Relaxed structures from a DFT study of WF6 adsorbed on 4H-SiC(0001), with one OH on each top Si atom

They can include metastable forms and reference structures, such as a clean host or a free molecule. Learned potentials proposed many of the starting structures, and made any amorphous part.

A slab (C48F6H24O12Si48W), relaxed in r2SCAN+rVV10 with the first 36 atoms held:
139
Lattice="10.6518 0 0 -5.3259 9.2248 0 0 0 32" pbc="T T F"
H 0 0 5
H 5.326 0 5
H 2.663 1.538 5
H 7.989 1.538 5
H 0 3.075 5
H 5.326 3.075 5
H -2.663 4.613 5
H 2.663 4.613 5
H 0 6.15 5
H 5.326 6.15 5
H -2.663 7.688 5
H 2.663 7.688 5
C 0 0 6.098
C 5.326 0 6.098
C 2.663 1.537 6.098
C 7.989 1.537 6.098
C 0 3.075 6.098
C 5.326 3.075 6.098
C -2.663 4.612 6.098
C 2.663 4.612 6.098
C 0 6.15 6.098
C 5.326 6.15 6.098
C -2.663 7.687 6.098
C 2.663 7.687 6.098
Si 3.551 0 6.729
Si 8.877 0 6.729
Si 0.888 1.537 6.729
Si 6.213 1.537 6.729
Si -1.775 3.075 6.729
Si 3.551 3.075 6.729
Si 0.888 4.612 6.729
Si 6.213 4.612 6.729
Si -1.775 6.15 6.729
Si 3.551 6.15 6.729
Si -4.438 7.687 6.729
Si 0.888 7.687 6.729
C 3.551 0.001 8.617
C 8.877 0.001 8.617
C 0.888 1.536 8.617
C 6.214 1.536 8.617
C -1.775 3.076 8.617
C 3.551 3.076 8.617
C 0.888 4.611 8.617
C 6.214 4.611 8.617
C -1.775 6.151 8.617
C 3.551 6.151 8.617
C -4.438 7.686 8.617
C 0.888 7.686 8.617
Si 2.663 1.539 9.246
Si 7.989 1.539 9.246
Si 0 3.073 9.246
Si 5.326 3.073 9.246
Si -2.663 4.614 9.246
Si 2.663 4.614 9.246
Si 0 6.148 9.246
Si 5.326 6.148 9.246
Si -2.663 7.689 9.246
Si 2.664 7.689 9.246
Si -5.326 9.223 9.247
Si 0 9.223 9.246
C 2.663 1.542 11.129
C 7.989 1.542 11.129
C 0 3.07 11.13
C 5.326 3.07 11.129
C -2.663 4.617 11.129
C 2.664 4.617 11.129
C 0 6.145 11.129
C 5.326 6.145 11.13
C -2.663 7.692 11.13
C 2.664 7.691 11.129
C 0 9.22 11.129
C 5.326 9.22 11.13
Si 1.775 0.006 11.765
Si 7.101 0.006 11.763
Si 4.439 1.531 11.764
Si 9.764 1.531 11.766
Si 1.776 3.081 11.764
Si 7.101 3.082 11.763
Si -0.887 4.606 11.764
Si 4.439 4.606 11.764
Si -3.55 6.156 11.765
Si 1.775 6.156 11.763
Si -0.887 7.681 11.764
Si 4.439 7.681 11.765
C 1.78 0.017 13.658
C 7.107 0.016 13.653
C 4.444 1.52 13.656
C 9.77 1.521 13.659
C 1.782 3.091 13.654
C 7.107 3.092 13.653
C -0.882 4.596 13.656
C 4.444 4.596 13.656
C -3.545 6.167 13.657
C 1.781 6.166 13.654
C -0.882 7.671 13.656
C 4.444 7.67 13.656
Si 2.676 1.557 14.265
Si 8 1.557 14.262
Si 0.014 3.057 14.264
Si 5.339 3.055 14.263
Si -2.65 4.631 14.264
Si 2.676 4.632 14.264
Si 0.012 6.131 14.265
Si 5.339 6.13 14.266
Si -2.651 7.707 14.266
Si 2.675 7.706 14.262
Si -5.314 9.206 14.269
Si 0.013 9.205 14.265
O 2.779 1.635 15.914
O 8.075 1.635 15.911
O 0.138 2.994 15.91
O 5.449 2.979 15.912
O -2.546 4.704 15.914
O 2.78 4.709 15.913
O 0.114 6.058 15.914
O 5.442 6.053 15.914
O -2.548 7.784 15.915
O 2.776 7.779 15.909
O -5.212 9.131 15.918
O 0.117 9.13 15.914
H 1.983 2.012 16.322
H 7.262 2.007 16.293
H 4.657 2.605 16.329
H 1.98 5.071 16.324
H 7.306 5.069 16.325
H -0.685 5.692 16.325
H 4.641 5.692 16.325
H -3.346 8.153 16.324
H 1.981 8.15 16.322
H -0.682 8.764 16.324
H 4.646 8.762 16.335
H -0.664 2.687 16.358
F 3.571 9.2 18.413
F 6.892 1.657 18.549
F -1.307 2.547 18.475
W 8.419 1.355 19.529
F 9.936 1.064 20.524
F 7.496 0.171 20.587
F 7.955 2.727 20.661

A slab (C48F6H24O12Si48W), relaxed in r2SCAN+rVV10 with the first 36 atoms held:
139
Lattice="10.6518 0 0 -5.3259 9.2248 0 0 0 32" pbc="T T F"
H 0 0 5
H 5.326 0 5
H 2.663 1.538 5
H 7.989 1.538 5
H 0 3.075 5
H 5.326 3.075 5
H -2.663 4.613 5
H 2.663 4.613 5
H 0 6.15 5
H 5.326 6.15 5
H -2.663 7.688 5
H 2.663 7.688 5
C 0 0 6.098
C 5.326 0 6.098
C 2.663 1.537 6.098
C 7.989 1.537 6.098
C 0 3.075 6.098
C 5.326 3.075 6.098
C -2.663 4.612 6.098
C 2.663 4.612 6.098
C 0 6.15 6.098
C 5.326 6.15 6.098
C -2.663 7.687 6.098
C 2.663 7.687 6.098
Si 3.551 0 6.729
Si 8.877 0 6.729
Si 0.888 1.537 6.729
Si 6.213 1.537 6.729
Si -1.775 3.075 6.729
Si 3.551 3.075 6.729
Si 0.888 4.612 6.729
Si 6.213 4.612 6.729
Si -1.775 6.15 6.729
Si 3.551 6.15 6.729
Si -4.438 7.687 6.729
Si 0.888 7.687 6.729
C 3.551 0.001 8.617
C 8.877 0.001 8.617
C 0.888 1.536 8.617
C 6.214 1.536 8.617
C -1.775 3.076 8.617
C 3.551 3.076 8.617
C 0.888 4.611 8.617
C 6.214 4.611 8.617
C -1.775 6.151 8.617
C 3.551 6.151 8.617
C -4.438 7.686 8.617
C 0.888 7.686 8.617
Si 2.663 1.539 9.246
Si 7.989 1.539 9.246
Si 0 3.073 9.246
Si 5.326 3.073 9.246
Si -2.663 4.614 9.246
Si 2.663 4.614 9.246
Si 0 6.148 9.246
Si 5.326 6.148 9.246
Si -2.663 7.689 9.246
Si 2.663 7.689 9.246
Si -5.326 9.223 9.246
Si 0 9.223 9.246
C 2.663 1.542 11.13
C 7.989 1.542 11.129
C 0 3.07 11.129
C 5.326 3.07 11.13
C -2.663 4.617 11.13
C 2.664 4.617 11.13
C 0 6.145 11.13
C 5.326 6.145 11.13
C -2.663 7.692 11.129
C 2.663 7.691 11.13
C 0 9.22 11.129
C 5.326 9.22 11.129
Si 1.776 0.006 11.764
Si 7.101 0.006 11.765
Si 4.439 1.531 11.765
Si 9.764 1.53 11.763
Si 1.776 3.081 11.764
Si 7.101 3.081 11.764
Si -0.888 4.606 11.764
Si 4.439 4.606 11.765
Si -3.55 6.156 11.764
Si 1.776 6.156 11.765
Si -0.888 7.681 11.763
Si 4.439 7.681 11.765
C 1.781 0.017 13.657
C 7.107 0.017 13.657
C 4.444 1.521 13.657
C 9.77 1.519 13.654
C 1.781 3.092 13.655
C 7.107 3.091 13.656
C -0.882 4.595 13.656
C 4.444 4.595 13.656
C -3.545 6.166 13.656
C 1.781 6.166 13.657
C -0.882 7.671 13.653
C 4.444 7.67 13.657
Si 2.675 1.557 14.266
Si 8.002 1.557 14.264
Si 0.012 3.054 14.262
Si 5.339 3.055 14.266
Si -2.651 4.631 14.266
Si 2.676 4.631 14.266
Si 0.012 6.132 14.262
Si 5.338 6.13 14.265
Si -2.65 7.707 14.264
Si 2.675 7.706 14.267
Si -5.314 9.205 14.266
Si 0.012 9.205 14.266
O 2.775 1.633 15.915
O 8.112 1.633 15.912
O 0.112 2.969 15.911
O 5.442 2.979 15.915
O -2.554 4.708 15.915
O 2.787 4.7 15.914
O 0.11 6.067 15.911
O 5.442 6.054 15.915
O -2.543 7.779 15.913
O 2.779 7.784 15.915
O -5.212 9.128 15.915
O 0.113 9.129 15.915
H 1.977 2.006 16.322
H 7.324 2.012 16.332
H -0.684 2.584 16.313
H 4.643 2.614 16.326
H 1.986 5.032 16.347
H 7.3 5.086 16.32
H 4.644 5.684 16.325
H -0.719 5.778 16.324
H -3.341 8.142 16.329
H 1.978 8.148 16.325
H -0.685 8.761 16.324
H 4.64 8.761 16.324
F 1.011 4.401 18.417
F -1.25 3.073 18.467
F -1.256 5.679 18.491
W -0.465 4.367 19.512
F 0.327 3.055 20.527
F -1.931 4.348 20.621
F 0.301 5.655 20.576

A slab (C48F6H24O12Si48W), relaxed in r2SCAN+rVV10 with the first 36 atoms held:
139
Lattice="10.6518 0 0 -5.3259 9.2248 0 0 0 32" pbc="T T F"
H 0 0 5
H 5.326 0 5
H 2.663 1.538 5
H 7.989 1.538 5
H 0 3.075 5
H 5.326 3.075 5
H -2.663 4.613 5
H 2.663 4.613 5
H 0 6.15 5
H 5.326 6.15 5
H -2.663 7.688 5
H 2.663 7.688 5
C 0 0 6.098
C 5.326 0 6.098
C 2.663 1.537 6.098
C 7.989 1.537 6.098
C 0 3.075 6.098
C 5.326 3.075 6.098
C -2.663 4.612 6.098
C 2.663 4.612 6.098
C 0 6.15 6.098
C 5.326 6.15 6.098
C -2.663 7.687 6.098
C 2.663 7.687 6.098
Si 3.551 0 6.729
Si 8.877 0 6.729
Si 0.888 1.537 6.729
Si 6.213 1.537 6.729
Si -1.775 3.075 6.729
Si 3.551 3.075 6.729
Si 0.888 4.612 6.729
Si 6.213 4.612 6.729
Si -1.775 6.15 6.729
Si 3.551 6.15 6.729
Si -4.438 7.687 6.729
Si 0.888 7.687 6.729
C 3.551 0.001 8.617
C 8.877 0.001 8.617
C 0.888 1.536 8.617
C 6.213 1.536 8.617
C -1.775 3.076 8.617
C 3.55 3.076 8.617
C 0.887 4.611 8.617
C 6.214 4.611 8.617
C -1.775 6.151 8.617
C 3.551 6.151 8.617
C -4.438 7.686 8.617
C 0.888 7.686 8.617
Si 2.663 1.539 9.246
Si 7.989 1.539 9.246
Si 0 3.073 9.246
Si 5.326 3.073 9.246
Si -2.663 4.614 9.246
Si 2.663 4.614 9.246
Si 0 6.148 9.246
Si 5.326 6.148 9.246
Si -2.663 7.689 9.246
Si 2.663 7.689 9.246
Si -5.326 9.223 9.246
Si 0 9.223 9.246
C 2.663 1.542 11.129
C 7.989 1.542 11.129
C 0 3.07 11.13
C 5.325 3.07 11.129
C -2.663 4.617 11.129
C 2.663 4.617 11.129
C 0 6.145 11.13
C 5.326 6.145 11.129
C -2.663 7.692 11.13
C 2.663 7.691 11.129
C 0 9.22 11.129
C 5.326 9.22 11.13
Si 1.775 0.006 11.765
Si 7.101 0.005 11.763
Si 4.438 1.53 11.764
Si 9.764 1.531 11.765
Si 1.775 3.081 11.764
Si 7.101 3.082 11.762
Si -0.888 4.605 11.765
Si 4.438 4.606 11.763
Si -3.551 6.156 11.765
Si 1.775 6.156 11.764
Si -0.888 7.681 11.765
Si 4.439 7.68 11.763
C 1.78 0.017 13.657
C 7.106 0.016 13.654
C 4.443 1.52 13.655
C 9.768 1.52 13.658
C 1.781 3.092 13.655
C 7.105 3.093 13.651
C -0.882 4.594 13.658
C 4.443 4.595 13.654
C -3.545 6.166 13.657
C 1.78 6.167 13.657
C -0.883 7.67 13.657
C 4.444 7.669 13.654
Si 2.675 1.557 14.266
Si 7.997 1.557 14.26
Si 0.012 3.054 14.266
Si 5.337 3.055 14.261
Si -2.652 4.631 14.265
Si 2.674 4.632 14.265
Si 0.012 6.13 14.266
Si 5.337 6.13 14.264
Si -2.652 7.707 14.266
Si 2.676 7.707 14.264
Si 0.012 9.205 14.267
Si 5.337 9.204 14.265
O 2.778 1.635 15.914
O 8.069 1.641 15.91
O 0.13 2.978 15.914
O 5.445 2.982 15.909
O -2.55 4.702 15.915
O 2.779 4.709 15.913
O 0.114 6.053 15.915
O 5.438 6.053 15.914
O -2.549 7.783 15.915
O 2.792 7.785 15.911
O -5.221 9.125 15.915
O 0.111 9.131 15.915
H 1.982 2.013 16.322
H 7.275 2.061 16.283
H -0.648 2.593 16.345
H 4.655 2.605 16.326
H 1.981 5.077 16.325
H 7.301 5.063 16.328
H -0.683 5.682 16.325
H 4.639 5.681 16.321
H -3.346 8.154 16.325
H 2.01 8.164 16.34
H 4.638 8.728 16.311
H -0.684 8.752 16.323
F 9.626 1.661 18.431
F 7.169 2.545 18.516
F 2.291 9.202 18.451
W 8.17 1.369 19.517
F 9.167 0.196 20.52
F 6.728 1.088 20.622
F 8.71 2.755 20.597

A slab (C48F6H24O12Si48W), relaxed in r2SCAN+rVV10 with the first 36 atoms held:
139
Lattice="10.6518 0 0 -5.3259 9.2248 0 0 0 32" pbc="T T F"
H 0 0 5
H 5.326 0 5
H 2.663 1.538 5
H 7.989 1.538 5
H 0 3.075 5
H 5.326 3.075 5
H -2.663 4.613 5
H 2.663 4.613 5
H 0 6.15 5
H 5.326 6.15 5
H -2.663 7.688 5
H 2.663 7.688 5
C 0 0 6.098
C 5.326 0 6.098
C 2.663 1.537 6.098
C 7.989 1.537 6.098
C 0 3.075 6.098
C 5.326 3.075 6.098
C -2.663 4.612 6.098
C 2.663 4.612 6.098
C 0 6.15 6.098
C 5.326 6.15 6.098
C -2.663 7.687 6.098
C 2.663 7.687 6.098
Si 3.551 0 6.729
Si 8.877 0 6.729
Si 0.888 1.537 6.729
Si 6.213 1.537 6.729
Si -1.775 3.075 6.729
Si 3.551 3.075 6.729
Si 0.888 4.612 6.729
Si 6.213 4.612 6.729
Si -1.775 6.15 6.729
Si 3.551 6.15 6.729
Si -4.438 7.687 6.729
Si 0.888 7.687 6.729
C 3.551 0.001 8.617
C 8.877 0 8.617
C 0.888 1.536 8.617
C 6.213 1.535 8.617
C -1.775 3.075 8.617
C 3.551 3.075 8.617
C 0.888 4.611 8.617
C 6.214 4.61 8.617
C -1.775 6.15 8.617
C 3.551 6.15 8.617
C -4.438 7.685 8.617
C 0.888 7.685 8.617
Si 2.663 1.538 9.246
Si 7.989 1.538 9.246
Si 0 3.073 9.246
Si 5.326 3.072 9.246
Si -2.663 4.613 9.246
Si 2.663 4.613 9.246
Si 0 6.147 9.246
Si 5.326 6.147 9.246
Si -2.663 7.688 9.246
Si 2.663 7.688 9.246
Si 0 9.222 9.246
Si 5.326 9.222 9.246
C 2.663 1.541 11.13
C 7.989 1.54 11.129
C 0 3.069 11.13
C 5.326 3.069 11.129
C -2.663 4.615 11.129
C 2.663 4.615 11.129
C 0 6.144 11.13
C 5.326 6.144 11.129
C -2.663 7.691 11.129
C 2.663 7.69 11.129
C 0 9.219 11.13
C 5.327 9.219 11.129
Si 1.776 0.005 11.764
Si 7.101 0.005 11.764
Si 4.438 1.53 11.765
Si 9.765 1.53 11.763
Si 1.775 3.08 11.765
Si 7.101 3.079 11.763
Si -0.888 4.605 11.765
Si 4.438 4.604 11.764
Si -3.551 6.155 11.762
Si 1.776 6.155 11.764
Si -0.888 7.679 11.765
Si 4.438 7.68 11.763
C 1.781 0.014 13.657
C 7.106 0.015 13.656
C 4.444 1.519 13.657
C 9.77 1.518 13.653
C 1.78 3.09 13.658
C 7.106 3.089 13.655
C -0.884 4.593 13.659
C 4.444 4.593 13.655
C -3.546 6.165 13.652
C 1.781 6.165 13.654
C -0.882 7.668 13.658
C 4.443 7.669 13.654
Si 2.675 1.555 14.266
Si 8.002 1.555 14.263
Si 0.011 3.053 14.266
Si 5.338 3.053 14.267
Si -2.654 4.63 14.263
Si 2.675 4.63 14.266
Si 0.013 6.128 14.267
Si 5.337 6.129 14.262
Si -2.651 7.704 14.266
Si 2.675 7.704 14.264
Si -5.314 9.203 14.264
Si 0.012 9.204 14.266
O 2.778 1.629 15.915
O 8.119 1.628 15.909
O 0.104 2.974 15.916
O 5.438 2.981 15.916
O -2.582 4.71 15.912
O 2.778 4.706 15.915
O 0.133 6.054 15.913
O 5.445 6.056 15.91
O -2.55 7.774 15.916
O 2.78 7.779 15.913
O -5.212 9.127 15.913
O 0.115 9.129 15.915
H 1.981 1.996 16.328
H 7.334 1.998 16.342
H -0.69 2.58 16.313
H 4.641 2.608 16.325
H 1.982 5.08 16.324
H 7.273 5.118 16.291
H 4.653 5.685 16.329
H -3.352 8.133 16.328
H 1.98 8.141 16.327
H -0.685 8.765 16.327
H 4.64 8.76 16.323
H -0.648 5.681 16.351
F 7.831 2.963 18.514
F -1.028 4.87 18.459
F 7.08 5.458 18.555
W -2.432 4.422 19.561
F -1.296 3.389 20.571
F -2.053 5.878 20.619
F 6.831 3.984 20.681
